Relaxed surfaces of NaCaPt6Cu2B2 (P6/mmm)

Miller indices refer to the conventional cell with roughly a = 5.4 Å, c = 7.3 Å. A slab's termination, or an adsorbate's site, needn't be the most stable one. Unless it was free, the lattice is the bulk crystal's, which may come from another functional.

A (0001) slab (4 B, 2 Ca, 4 Cu, 2 Na and 12 Pt atoms), relaxed in r2SCAN with the first 12 atoms held:
24
Lattice="5.4899 0 0 -2.745 4.7544 0 0 0 27.2062" pbc="T T F"
Pt 2.745 0 6.28
Pt -1.372 2.377 6.28
Pt 1.372 2.377 6.28
Ca 0 0 7.638
B 2.745 1.585 7.719
B 0 3.17 7.719
Pt 2.745 0 9.27
Pt -1.372 2.377 9.27
Pt 1.372 2.377 9.27
Na 0 0 11.315
Cu 2.745 1.585 11.315
Cu 0 3.17 11.315
Pt 2.745 0 13.4
Pt -1.372 2.377 13.4
Pt 1.372 2.377 13.4
Ca 0 0 14.809
B 2.745 1.585 14.888
B 0 3.17 14.888
Pt 2.745 0 16.368
Pt -1.372 2.377 16.368
Pt 1.372 2.377 16.368
Na 0 0 18.148
Cu 2.745 1.585 18.397
Cu 0 3.17 18.397

A (0001) slab with H added as an adsorbate (12 B, 6 Ca, 12 Cu, 1 H, 6 Na and 36 Pt atoms), relaxed in r2SCAN with the first 36 atoms held:
73
Lattice="0 9.5088 0 -8.2349 4.7544 0 0 0 27.2062" pbc="T T F"
Pt -4.117 2.377 6.28
Pt -1.372 2.377 6.28
Pt -5.49 4.754 6.28
Pt 0 4.754 6.28
Pt -6.862 7.132 6.28
Pt -4.117 7.132 6.28
Pt -1.372 7.132 6.28
Pt -2.745 9.509 6.28
Pt -6.862 11.886 6.28
Ca 0 0 7.638
Ca -2.745 4.754 7.638
Ca -5.49 9.509 7.638
B -2.745 1.585 7.719
B -5.49 3.17 7.719
B 0 3.17 7.719
B -5.49 6.339 7.719
B 0 6.339 7.719
B -2.745 7.924 7.719
Pt -4.117 2.377 9.27
Pt -1.372 2.377 9.27
Pt -5.49 4.754 9.27
Pt 0 4.754 9.27
Pt -6.862 7.132 9.27
Pt -4.117 7.132 9.27
Pt -1.372 7.132 9.27
Pt -2.745 9.509 9.27
Pt -6.862 11.886 9.27
Na 0 0 11.315
Cu -2.745 1.585 11.315
Cu -5.49 3.17 11.315
Cu 0 3.17 11.315
Na -2.745 4.754 11.315
Cu -5.49 6.339 11.315
Cu 0 6.339 11.315
Cu -2.745 7.924 11.315
Na -5.49 9.509 11.315
Pt 0 4.754 13.34
Pt -4.117 2.377 13.394
Pt -1.367 2.364 13.41
Pt -5.497 4.754 13.41
Pt -6.868 7.119 13.41
Pt -4.117 7.132 13.394
Pt -1.367 7.145 13.41
Pt -2.738 9.509 13.41
Pt -6.868 11.899 13.41
Ca -2.736 4.754 14.799
Ca -5.499 9.509 14.799
Ca 0 0 14.861
B -2.712 1.574 14.891
B 0 3.133 14.887
B -5.523 6.328 14.891
B 0 6.376 14.887
B -2.712 7.935 14.891
B -5.523 12.689 14.891
Pt 0 4.754 16.226
Pt -4.117 2.377 16.269
Pt -4.117 7.132 16.269
Pt -5.523 4.754 16.42
Pt -2.712 9.509 16.42
Pt -1.353 2.373 16.453
Pt -6.882 7.127 16.453
Pt -1.353 7.136 16.453
Pt -6.882 11.891 16.453
Na 0 0 18.171
Na -2.722 4.754 18.19
Na -5.513 9.509 18.19
Cu -5.246 3.048 18.4
Cu 0 3.504 18.446
Cu 0 6.005 18.446
Cu -5.246 6.46 18.4
Cu -2.989 7.803 18.4
Cu -2.989 11.215 18.4
H 0 4.754 19.536

A (0001) slab with H added as an adsorbate (12 B, 6 Ca, 12 Cu, 1 H, 6 Na and 36 Pt atoms), relaxed in r2SCAN with the first 36 atoms held:
73
Lattice="0 9.5088 0 -8.2349 4.7544 0 0 0 27.2062" pbc="T T F"
Cu -2.745 1.585 6.31
Cu -5.49 3.17 6.31
Cu 0 3.17 6.31
Cu -5.49 6.339 6.31
Cu 0 6.339 6.31
Cu -2.745 7.924 6.31
Na 0 0 6.511
Na -2.745 4.754 6.511
Na -5.49 9.509 6.511
Pt -4.117 2.377 8.339
Pt -1.372 2.377 8.339
Pt -5.49 4.754 8.339
Pt 0 4.754 8.339
Pt -6.862 7.132 8.339
Pt -4.117 7.132 8.339
Pt -1.372 7.132 8.339
Pt -2.745 9.509 8.339
Pt -6.862 11.886 8.339
Ca 0 0 9.826
B -2.745 1.585 9.826
B -5.49 3.17 9.826
B 0 3.17 9.826
Ca -2.745 4.754 9.826
B -5.49 6.339 9.826
B 0 6.339 9.826
B -2.745 7.924 9.826
Ca -5.49 9.509 9.826
Pt -4.117 2.377 11.315
Pt -1.372 2.377 11.315
Pt -5.49 4.754 11.315
Pt 0 4.754 11.315
Pt -6.862 7.132 11.315
Pt -4.117 7.132 11.315
Pt -1.372 7.132 11.315
Pt -2.745 9.509 11.315
Pt -6.862 11.886 11.315
Cu -2.74 1.595 13.384
Cu -5.484 3.179 13.384
Cu -0.005 3.16 13.384
Na -2.75 4.746 13.447
Na -8.23 4.763 13.447
Cu -5.496 6.33 13.384
Cu -0.076 6.383 13.411
Cu -2.669 7.88 13.411
Na -5.49 9.509 13.442
Pt -4.11 2.39 15.43
Pt -1.372 2.377 15.437
Pt -5.49 4.754 15.437
Pt -6.87 7.119 15.43
Pt -4.135 7.136 15.425
Pt -8.222 9.496 15.425
Pt -2.758 9.521 15.425
Pt -6.845 11.881 15.425
Pt -1.372 7.132 15.576
B -2.75 1.593 16.993
B -5.481 3.169 16.993
B -5.499 6.339 16.993
B -8.23 7.916 16.993
B -2.805 7.958 16.965
B -8.175 11.059 16.965
Ca -2.754 4.739 17.081
Ca -8.226 4.77 17.081
Ca -5.49 9.509 17.065
Pt -4.113 2.385 18.436
Pt -1.372 2.377 18.437
Pt -5.49 4.754 18.437
Pt -6.867 7.124 18.436
Pt -4.129 7.132 18.42
Pt -1.372 7.132 18.4
Pt -8.229 9.499 18.42
Pt -2.751 9.519 18.42
Pt -6.851 11.886 18.42
H -1.372 7.132 19.981

A (0001) slab with S added as an adsorbate (12 B, 6 Ca, 12 Cu, 6 Na, 36 Pt and 1 S atoms), relaxed in r2SCAN with the first 36 atoms held:
73
Lattice="0 9.5088 0 -8.2349 4.7544 0 0 0 27.2062" pbc="T T F"
Pt -4.117 2.377 6.28
Pt -1.372 2.377 6.28
Pt -5.49 4.754 6.28
Pt 0 4.754 6.28
Pt -6.862 7.132 6.28
Pt -4.117 7.132 6.28
Pt -1.372 7.132 6.28
Pt -2.745 9.509 6.28
Pt -6.862 11.886 6.28
Ca 0 0 7.638
Ca -2.745 4.754 7.638
Ca -5.49 9.509 7.638
B -2.745 1.585 7.719
B -5.49 3.17 7.719
B 0 3.17 7.719
B -5.49 6.339 7.719
B 0 6.339 7.719
B -2.745 7.924 7.719
Pt -4.117 2.377 9.27
Pt -1.372 2.377 9.27
Pt -5.49 4.754 9.27
Pt 0 4.754 9.27
Pt -6.862 7.132 9.27
Pt -4.117 7.132 9.27
Pt -1.372 7.132 9.27
Pt -2.745 9.509 9.27
Pt -6.862 11.886 9.27
Na 0 0 11.315
Cu -2.745 1.585 11.315
Cu -5.49 3.17 11.315
Cu 0 3.17 11.315
Na -2.745 4.754 11.315
Cu -5.49 6.339 11.315
Cu 0 6.339 11.315
Cu -2.745 7.924 11.315
Na -5.49 9.509 11.315
Pt -1.372 2.377 13.394
Pt -5.49 4.754 13.394
Pt -6.857 7.14 13.402
Pt -4.114 7.136 13.405
Pt -1.372 7.132 13.354
Pt -8.232 9.514 13.405
Pt -2.747 9.504 13.405
Pt -6.866 11.881 13.405
Pt -4.122 11.877 13.402
Ca -2.733 4.775 14.848
Ca -5.49 9.509 14.843
Ca -0.012 9.489 14.848
B -5.484 6.374 14.871
B -8.208 7.947 14.871
B -2.754 7.929 14.905
B -8.226 11.089 14.905
B -2.772 11.071 14.871
B -5.496 12.644 14.871
Pt -1.372 2.377 16.258
Pt -5.49 4.754 16.258
Pt -1.372 7.132 16.317
Pt -6.852 7.149 16.394
Pt -4.126 7.157 16.431
Pt -8.209 9.515 16.431
Pt -2.771 9.503 16.431
Pt -6.854 11.861 16.431
Pt -4.127 11.869 16.394
Na -5.49 9.509 18.171
Cu -2.558 1.798 18.38
Cu -0.187 2.956 18.38
Cu -5.399 3.439 18.38
Na -2.648 4.922 18.448
Cu -5.581 6.07 18.38
Na -0.097 9.341 18.448
Cu -0.089 6.39 18.459
Cu -2.656 7.873 18.459
S -1.372 7.132 20.01

A (0001) slab with S added as an adsorbate (12 B, 6 Ca, 12 Cu, 6 Na, 36 Pt and 1 S atoms), relaxed in r2SCAN with the first 36 atoms held:
73
Lattice="0 9.5088 0 -8.2349 4.7544 0 0 0 27.2062" pbc="T T F"
Pt -4.117 2.377 6.28
Pt -1.372 2.377 6.28
Pt -5.49 4.754 6.28
Pt 0 4.754 6.28
Pt -6.862 7.132 6.28
Pt -4.117 7.132 6.28
Pt -1.372 7.132 6.28
Pt -2.745 9.509 6.28
Pt -6.862 11.886 6.28
Ca 0 0 7.638
Ca -2.745 4.754 7.638
Ca -5.49 9.509 7.638
B -2.745 1.585 7.719
B -5.49 3.17 7.719
B 0 3.17 7.719
B -5.49 6.339 7.719
B 0 6.339 7.719
B -2.745 7.924 7.719
Pt -4.117 2.377 9.27
Pt -1.372 2.377 9.27
Pt -5.49 4.754 9.27
Pt 0 4.754 9.27
Pt -6.862 7.132 9.27
Pt -4.117 7.132 9.27
Pt -1.372 7.132 9.27
Pt -2.745 9.509 9.27
Pt -6.862 11.886 9.27
Na 0 0 11.315
Cu -2.745 1.585 11.315
Cu -5.49 3.17 11.315
Cu 0 3.17 11.315
Na -2.745 4.754 11.315
Cu -5.49 6.339 11.315
Cu 0 6.339 11.315
Cu -2.745 7.924 11.315
Na -5.49 9.509 11.315
Pt -4.111 2.375 13.373
Pt -1.364 2.353 13.388
Pt 0 4.738 13.39
Pt -5.471 4.752 13.437
Pt -6.871 7.108 13.388
Pt -4.124 7.129 13.373
Pt -1.384 7.143 13.38
Pt -2.764 9.507 13.437
Pt -6.851 11.898 13.38
Ca -2.742 4.733 14.803
B 0 6.309 14.807
Ca -5.493 9.487 14.803
B -5.438 3.17 14.9
B 0 3.177 14.894
B -5.461 6.353 14.925
B -2.797 7.924 14.9
B -2.774 11.108 14.925
Ca 0 0.002 14.974
Pt -1.392 7.045 16.255
Pt -6.843 11.799 16.255
Pt -4.127 2.386 16.42
Pt -1.399 2.394 16.357
Pt 0 4.716 16.435
Pt -5.488 4.763 16.417
Pt -6.836 7.149 16.357
Pt -4.107 7.141 16.42
Pt -2.747 9.518 16.417
Na -2.821 4.748 18.141
Na -5.414 9.503 18.141
Cu -1.365 0.841 18.426
Cu 0 3.176 18.445
Cu -6.87 5.595 18.426
Cu 0 6.619 18.372
Cu -2.089 8.013 18.418
Cu -6.146 12.767 18.418
S 0 1.652 19.997
Na 0 8.547 20.533

A (0001) slab (12 B, 6 Ca, 12 Cu, 6 Na and 36 Pt atoms), relaxed in r2SCAN with the first 36 atoms held:
72
Lattice="0 9.5088 0 -8.2349 4.7544 0 0 0 27.2062" pbc="T T F"
Pt -4.117 2.377 6.28
Pt -1.372 2.377 6.28
Pt -5.49 4.754 6.28
Pt 0 4.754 6.28
Pt -6.862 7.132 6.28
Pt -4.117 7.132 6.28
Pt -1.372 7.132 6.28
Pt -2.745 9.509 6.28
Pt -6.862 11.886 6.28
Ca 0 0 7.638
Ca -2.745 4.754 7.638
Ca -5.49 9.509 7.638
B -2.745 1.585 7.719
B -5.49 3.17 7.719
B 0 3.17 7.719
B -5.49 6.339 7.719
B 0 6.339 7.719
B -2.745 7.924 7.719
Pt -4.117 2.377 9.27
Pt -1.372 2.377 9.27
Pt -5.49 4.754 9.27
Pt 0 4.754 9.27
Pt -6.862 7.132 9.27
Pt -4.117 7.132 9.27
Pt -1.372 7.132 9.27
Pt -2.745 9.509 9.27
Pt -6.862 11.886 9.27
Na 0 0 11.315
Cu -2.745 1.585 11.315
Cu -5.49 3.17 11.315
Cu 0 3.17 11.315
Na -2.745 4.754 11.315
Cu -5.49 6.339 11.315
Cu 0 6.339 11.315
Cu -2.745 7.924 11.315
Na -5.49 9.509 11.315
Pt -1.372 2.377 13.389
Pt -5.49 4.754 13.389
Pt -6.857 7.141 13.403
Pt -4.123 7.141 13.402
Pt -1.372 7.132 13.389
Pt -8.224 9.509 13.402
Pt -2.756 9.509 13.402
Pt -6.857 11.876 13.402
Pt -4.123 11.877 13.403
Ca -2.744 4.755 14.796
Ca -0.001 9.508 14.796
B -5.489 6.378 14.889
B -8.201 7.944 14.889
B -2.779 7.944 14.889
Ca -5.49 9.509 14.854
B -8.201 11.074 14.889
B -2.778 11.074 14.889
B -5.491 12.64 14.889
Pt -1.372 2.377 16.266
Pt -5.49 4.754 16.266
Pt -1.372 7.132 16.266
Pt -6.853 7.148 16.426
Pt -4.126 7.147 16.43
Pt -8.217 9.509 16.43
Pt -2.763 9.509 16.43
Pt -6.853 11.87 16.43
Pt -4.127 11.87 16.426
Na 0.001 0.001 18.176
Na -2.746 4.753 18.176
Na -5.49 9.509 18.157
Cu -2.507 1.72 18.403
Cu -0.238 3.034 18.403
Cu -5.492 3.444 18.403
Cu -5.488 6.065 18.403
Cu -0.24 6.478 18.404
Cu -2.505 7.786 18.404
